Relaxed structures: Im-3m Li(100) on Fm-3m YSb(100)

13 cells of Li(100) on 8 of YSb(100), with [032] along [001]; the film is strained by −1.1% and −1.1% in the plane and +2.2% along its normal. The learned potential PET-MAD placed the film on the substrate, for up to three pairs of terminations. DFT then relaxed up to 6 Å on each side of the interface, with the rest of the substrate held and the rest of the film rigid, and the same atoms of each slab alone.

The interface (Li91Sb32Y32), relaxed in r2SCAN+rVV10:
155
Lattice="8.7574 8.7574 0 -8.7574 8.7574 0 0 0 35.84" pbc="T T F"
Sb -0.003 0.008 6.915
Sb -4.381 4.386 6.915
Sb -0.003 4.386 6.915
Sb 4.376 4.386 6.915
Sb -4.381 8.765 6.915
Sb -0.003 8.765 6.915
Sb 4.376 8.765 6.915
Sb -0.003 13.144 6.915
Y -2.193 2.198 7.164
Y 2.186 2.198 7.164
Y -6.572 6.577 7.164
Y -2.193 6.577 7.164
Y 2.186 6.577 7.164
Y 6.564 6.577 7.164
Y -2.193 10.955 7.164
Y 2.185 10.955 7.164
Y 0.001 0.006 10.073
Y -4.378 4.385 10.073
Y 0.001 4.385 10.073
Y 4.379 4.385 10.073
Y -4.378 8.764 10.073
Y 0.001 8.764 10.073
Y 4.379 8.764 10.073
Y 0.001 13.142 10.073
Sb -2.191 2.196 10.153
Sb 2.188 2.196 10.153
Sb -6.569 6.575 10.153
Sb -2.191 6.575 10.153
Sb 2.188 6.575 10.153
Sb 6.567 6.575 10.153
Sb -2.191 10.953 10.153
Sb 2.188 10.953 10.153
Sb -4.38 4.383 13.133
Sb 0.011 4.379 13.13
Sb -0.005 8.754 13.127
Sb -0.008 13.137 13.119
Y -2.182 2.188 13.213
Sb 4.368 4.373 13.155
Y -2.19 6.565 13.227
Y 2.195 6.572 13.231
Y 6.556 6.573 13.223
Sb -8.752 8.754 13.178
Sb -4.385 8.753 13.16
Sb 4.376 8.759 13.172
Y -6.569 10.936 13.231
Y -2.199 10.943 13.222
Y 2.188 10.948 13.21
Y 2.185 15.325 13.232
Y 0.023 8.715 16.047
Y 0 13.17 16.035
Y 4.343 4.344 16.098
Y 0.045 4.392 16.053
Y -4.399 8.743 16.101
Y 4.39 8.825 16.14
Y 4.367 13.086 16.064
Y -0.037 17.45 16.145
Sb -2.124 2.233 16.395
Sb 2.126 10.957 16.415
Sb -2.242 15.27 16.461
Sb -2.213 6.567 16.593
Sb 2.187 6.566 16.62
Sb -2.171 10.938 16.555
Sb 2.203 15.294 16.621
Sb -6.558 10.916 16.773
Li -0.063 2.273 18.4
Li -2.302 4.44 18.406
Li 4.35 6.634 18.398
Li -2.168 8.829 18.436
Li 0.024 10.832 18.432
Li 2.224 13.07 18.412
Li -0.11 6.463 18.49
Li -1.977 13.128 18.527
Li -6.614 8.539 18.586
Li -4.15 11.016 18.578
Li -4.499 6.505 18.821
Li 2.166 4.66 18.949
Li 6.845 7.69 18.86
Li 5.985 10.42 18.919
Li 3.175 10.538 18.86
Li 1.97 8.103 19.155
Li 0.451 14.988 19.339
Li -6.41 10.767 19.95
Li 4.406 12.471 20.421
Li 5.087 5.12 20.528
Li -1.964 7.093 20.474
Li -0.39 0.642 20.573
Li -0.842 3.999 20.573
Li 4.733 8.614 20.559
Li 0.949 11.849 20.734
Li -2.173 10.754 20.787
Li -4.318 8.717 21.253
Li 0.088 9.016 21.265
Li 0.515 6.045 21.713
Li -1.097 13.3 21.69
Li 2.4 13.984 21.7
Li -7.14 8.098 21.808
Li 3.298 6.727 21.861
Li 6.927 7.348 21.892
Li 2.927 10.19 21.916
Li 6.272 10.806 21.964
Li -4.69 11.974 21.953
Li -3.144 5.408 22.132
Li 0.981 2.725 22.172
Li -0.44 0.722 23.732
Li -1.114 4.091 23.732
Li 2.254 4.764 23.732
Li -5.156 6.785 23.732
Li -1.788 7.459 23.732
Li 1.581 8.133 23.732
Li 4.949 8.806 23.732
Li -5.829 10.153 23.732
Li -2.461 10.827 23.732
Li 0.907 11.501 23.732
Li 4.275 12.174 23.732
Li -3.135 14.195 23.732
Li 0.233 14.869 23.732
Li 0.906 2.748 25.451
Li -3.136 5.442 25.451
Li 0.232 6.116 25.451
Li 3.6 6.789 25.451
Li 6.968 7.463 25.451
Li -7.178 8.137 25.451
Li -3.81 8.81 25.451
Li -0.442 9.484 25.451
Li 2.927 10.158 25.451
Li 6.295 10.831 25.451
Li -4.484 12.179 25.451
Li -1.115 12.852 25.451
Li 2.253 13.526 25.451
Li -0.441 0.733 27.175
Li -1.115 4.101 27.175
Li 2.253 4.775 27.175
Li -5.157 6.796 27.175
Li -1.789 7.47 27.175
Li 1.579 8.143 27.175
Li 4.948 8.817 27.175
Li -5.83 10.164 27.175
Li -2.462 10.838 27.175
Li 0.906 11.511 27.175
Li 4.274 12.185 27.175
Li -3.136 14.206 27.175
Li 0.232 14.88 27.175
Li 0.904 2.757 29.059
Li -3.138 5.451 29.059
Li 0.23 6.125 29.059
Li 3.599 6.798 29.059
Li 6.967 7.472 29.059
Li -7.18 8.146 29.059
Li -3.812 8.819 29.059
Li -0.443 9.493 29.059
Li 2.925 10.167 29.059
Li 6.293 10.84 29.059
Li -4.485 12.188 29.059
Li -1.117 12.861 29.059
Li 2.251 13.535 29.059

The strained slab of Im-3m Li(100) alone (Li91), relaxed in r2SCAN+rVV10:
91
Lattice="8.7574 8.7574 0 -8.7574 8.7574 0 0 0 24" pbc="T T F"
Li 0.896 2.757 6.672
Li -3.146 5.452 6.672
Li 0.222 6.126 6.672
Li 3.591 6.799 6.672
Li 6.959 7.473 6.672
Li -7.188 8.147 6.672
Li -3.819 8.82 6.672
Li -0.451 9.494 6.672
Li 2.917 10.168 6.672
Li 6.285 10.841 6.672
Li -4.493 12.188 6.672
Li -1.125 12.862 6.672
Li 2.244 13.536 6.672
Li -0.449 0.734 8.557
Li -1.123 4.102 8.557
Li 2.245 4.776 8.557
Li -5.165 6.797 8.557
Li -1.797 7.47 8.557
Li 1.572 8.144 8.557
Li 4.94 8.818 8.557
Li -5.838 10.165 8.557
Li -2.47 10.839 8.557
Li 0.898 11.512 8.557
Li 4.266 12.186 8.557
Li -3.144 14.207 8.557
Li 0.224 14.88 8.557
Li 0.899 2.749 10.281
Li -3.143 5.444 10.281
Li 0.225 6.117 10.281
Li 3.593 6.791 10.281
Li 6.961 7.465 10.281
Li -7.185 8.138 10.281
Li -3.817 8.812 10.281
Li -0.449 9.486 10.281
Li 2.919 10.159 10.281
Li 6.288 10.833 10.281
Li -4.491 12.18 10.281
Li -1.122 12.854 10.281
Li 2.246 13.527 10.281
Li -0.448 0.724 12
Li -1.122 4.092 12
Li 2.247 4.766 12
Li -5.163 6.787 12
Li -1.795 7.46 12
Li 1.573 8.134 12
Li 4.941 8.808 12
Li -5.837 10.155 12
Li -2.469 10.829 12
Li 0.899 11.502 12
Li 4.268 12.176 12
Li -3.143 14.197 12
Li 0.226 14.87 12
Li 0.898 2.749 13.72
Li -3.144 5.444 13.72
Li 0.224 6.117 13.72
Li 3.592 6.791 13.72
Li 6.961 7.465 13.72
Li -7.186 8.138 13.72
Li -3.817 8.812 13.72
Li -0.449 9.486 13.72
Li 2.919 10.159 13.72
Li 6.287 10.833 13.72
Li -4.491 12.18 13.72
Li -1.123 12.854 13.72
Li 2.245 13.527 13.72
Li -0.449 0.735 15.443
Li -1.123 4.103 15.443
Li 2.246 4.777 15.443
Li -5.165 6.798 15.443
Li -1.796 7.471 15.443
Li 1.572 8.145 15.443
Li 4.94 8.818 15.443
Li -5.838 10.166 15.443
Li -2.47 10.839 15.443
Li 0.898 11.513 15.443
Li 4.266 12.187 15.443
Li -3.144 14.207 15.443
Li 0.225 14.881 15.443
Li 0.896 2.758 17.328
Li -3.146 5.453 17.328
Li 0.223 6.126 17.328
Li 3.591 6.8 17.328
Li 6.959 7.474 17.328
Li -7.187 8.147 17.328
Li -3.819 8.821 17.328
Li -0.451 9.495 17.328
Li 2.917 10.168 17.328
Li 6.285 10.842 17.328
Li -4.493 12.189 17.328
Li -1.125 12.863 17.328
Li 2.244 13.536 17.328
